Relaxed structures from a DFT study of the aqueous cleavage of the Si-O bond of Si(OSi(OH)3)2F-OSi(OH)3 (a cluster model of SiO2) by water; 3 further explicit waters

They can include metastable forms and fragments. Learned potentials proposed many of the starting structures.

The reactants' complex (1 F, 17 H, 16 O and 4 Si atoms, singlet), relaxed in B3LYP-D4 in a continuum of water:
38
pbc="F F F"
O 1.543 1.938 0.857
Si 2.381 1.747 -0.533
O 3.768 0.932 -0.362
O 2.656 3.28 -1.014
O 1.439 0.953 -1.623
Si -0.034 0.404 -1.975
F -0.202 0.478 -3.565
O -0.195 -1.144 -1.568
Si -0.099 -2.349 -0.471
O 0.09 -3.692 -1.377
O 1.205 -2.179 0.493
O -1.44 -2.355 0.455
O -1.185 1.317 -1.329
Si -2.002 2.116 -0.157
O -2.887 1.064 0.718
O -3.122 3.091 -0.831
O -0.953 2.974 0.738
O -1.584 -0.486 2.473
O 1.101 -0.218 2.325
O 3.718 -1.712 -0.577
O -3.677 -1.333 -0.499
H 1.416 1.146 1.453
H 3.767 -0.064 -0.462
H 3.127 3.442 -1.845
H 0.108 -4.558 -0.943
H 1.199 -1.486 1.21
H -2.304 -2.056 0.038
H -2.435 0.551 1.442
H -2.833 3.794 -1.431
H -0.02 2.652 0.822
H -2.039 -0.747 3.289
H -1.571 -1.285 1.894
H 0.137 -0.244 2.56
H 1.593 -0.336 3.152
H 2.832 -1.963 -0.225
H 3.711 -1.998 -1.504
H -3.525 -0.42 -0.164
H -3.685 -1.251 -1.465

The products' complex (1 F, 17 H, 16 O and 4 Si atoms, singlet), relaxed in B3LYP-D4 in a continuum of water:
38
pbc="F F F"
O 0.231 2.438 -0.678
Si -0.35 3.135 0.683
O -1.712 3.998 0.468
O 0.73 4.229 1.21
O -0.621 1.959 1.79
Si -0.317 0.453 2.285
F -0.343 0.502 3.888
O 1.15 -0.045 1.85
Si 2.523 0.008 0.971
O 3.509 1.024 1.78
O 3.198 -1.457 0.852
O 2.176 0.544 -0.542
O -1.275 0.541 -1.741
Si -0.858 -0.903 -2.397
O -1.181 -0.954 -4.001
O -1.75 -2.126 -1.805
O 0.744 -1.136 -2.14
O -0.965 -2.874 0.699
O -3.285 0.519 -0.048
O -1.482 -0.543 1.785
O 1.516 -3.142 -0.4
H -0.334 1.75 -1.136
H -2.559 3.538 0.366
H 1.661 3.981 1.304
H 4.375 1.244 1.405
H 2.667 -2.165 0.399
H 1.609 1.351 -0.622
H -0.774 -0.29 -4.577
H -1.564 -2.438 -0.886
H 1.263 -0.484 -1.605
H -0.032 -3.086 0.441
H -1.322 -3.664 1.133
H -2.762 0.168 0.708
H -3.592 1.394 0.235
H 1.271 -2.594 -1.181
H -1.26 -1.451 1.417
H 1.812 -3.997 -0.747
H -2.097 0.576 -1.162

An intermediate (1 F, 17 H, 16 O and 4 Si atoms, singlet), relaxed in B3LYP-D4 in a continuum of water:
38
pbc="F F F"
O 2.468 -2.031 -0.564
Si 1.479 -1.827 0.718
O 1.803 -0.437 1.516
O 1.772 -3.014 1.799
O -0.099 -1.883 0.3
Si -1.164 -0.996 -0.587
F -2.009 -1.787 -1.732
O -1.684 0.441 0
Si -1.461 2.036 0.207
O -2.729 2.86 -0.421
O -0.128 2.604 -0.557
O -1.318 2.371 1.789
O -0.043 -0.382 -1.684
Si 0.759 0.17 -2.93
O 2.345 0.016 -2.479
O 0.326 1.745 -3.114
O 0.484 -0.555 -4.366
O -0.077 0.477 3.23
O -2.586 -1.746 0.579
O -2.235 -1.184 3.095
O 2.453 1.643 0.034
H 2.492 -1.344 -1.266
H 2.082 0.366 0.979
H 1.417 -3.9 1.638
H -3.625 2.615 -0.146
H -0.033 2.451 -1.526
H -0.846 1.715 2.367
H 3.052 0.117 -3.135
H 0.71 2.287 -3.82
H 0.762 -1.474 -4.499
H 0.667 0.141 2.666
H 0.31 0.7 4.09
H -2.671 -2.712 0.53
H -2.465 -1.521 1.561
H -1.453 -0.585 3.194
H -2.985 -0.687 3.456
H 1.581 2.078 -0.099
H 2.652 1.232 -0.829

An intermediate (1 F, 17 H, 16 O and 4 Si atoms, singlet), relaxed in B3LYP-D4 in a continuum of water:
38
pbc="F F F"
O 2.701 -0.794 -0.339
Si 1.922 -1.84 0.659
O 1.767 -1.237 2.183
O 2.852 -3.179 0.792
O 0.455 -2.227 0.104
Si -0.824 -1.389 -0.589
F -1.468 -2.887 -1.149
O -0.265 0.115 0.078
Si 0.088 1.662 -0.029
O -0.628 2.486 -1.243
O 1.739 1.685 -0.203
O -0.354 2.483 1.326
O -0.632 -0.882 -2.168
Si 0.403 -0.477 -3.327
O 1.928 -0.957 -3.002
O 0.264 1.16 -3.481
O -0.004 -1.09 -4.79
O -3.073 2.535 1.86
O -2.292 -1.151 0.234
O -2.532 0.081 2.428
O -0.096 0.492 3.243
H 2.461 0.168 -0.269
H 2.57 -1.111 2.712
H 3.11 -3.657 -0.01
H -0.394 2.153 -2.139
H 2.214 2.524 -0.296
H -0.204 1.967 2.152
H 2.265 -0.914 -2.078
H 0.846 1.629 -4.098
H 0.126 -2.036 -4.949
H -3.629 2.65 1.073
H -2.155 2.737 1.567
H -2.922 -1.88 0.128
H -1.594 0.176 2.808
H -2.837 1.034 2.205
H -2.438 -0.424 1.527
H 0.559 -0.155 2.882
H 0.069 0.547 4.197

An intermediate (1 F, 17 H, 16 O and 4 Si atoms, singlet), relaxed in B3LYP-D4 in a continuum of water:
38
pbc="F F F"
O -2.057 -2.559 1.242
Si -1.279 -1.129 1.291
O -1.746 -0.3 2.623
O 0.35 -1.333 1.361
O -1.707 -0.216 0.027
Si -1.213 0.771 -1.188
F -2.212 0.07 -2.342
O 0.196 0.335 -1.919
Si 1.107 -0.949 -2.29
O 0.76 -1.57 -3.759
O 0.935 -2.162 -1.212
O 2.638 -0.371 -2.171
O -0.032 1.71 0.139
Si -0.437 2.8 1.336
O -0.56 4.327 0.781
O -1.874 2.363 1.96
O 0.791 2.82 2.397
O -1.208 -3.785 -1.094
O -1.861 2.28 -1.364
O 2.511 1.477 -0.085
O 2.114 0.46 2.457
H -1.851 -3.125 0.46
H -1.55 -0.622 3.515
H 0.764 -1.685 0.539
H 0.7 -0.982 -4.527
H 0.184 -2.809 -1.287
H 2.743 0.821 -0.777
H -1.236 4.507 0.111
H -1.942 1.448 2.316
H 1.297 1.978 2.536
H -1.844 -3.672 -1.82
H -1.012 -4.736 -1.075
H -2.612 2.312 -1.976
H 0.977 1.595 -0.029
H 3.39 -0.962 -2.331
H 2.678 1.039 0.778
H 1.494 -0.25 2.162
H 2.604 0.104 3.213
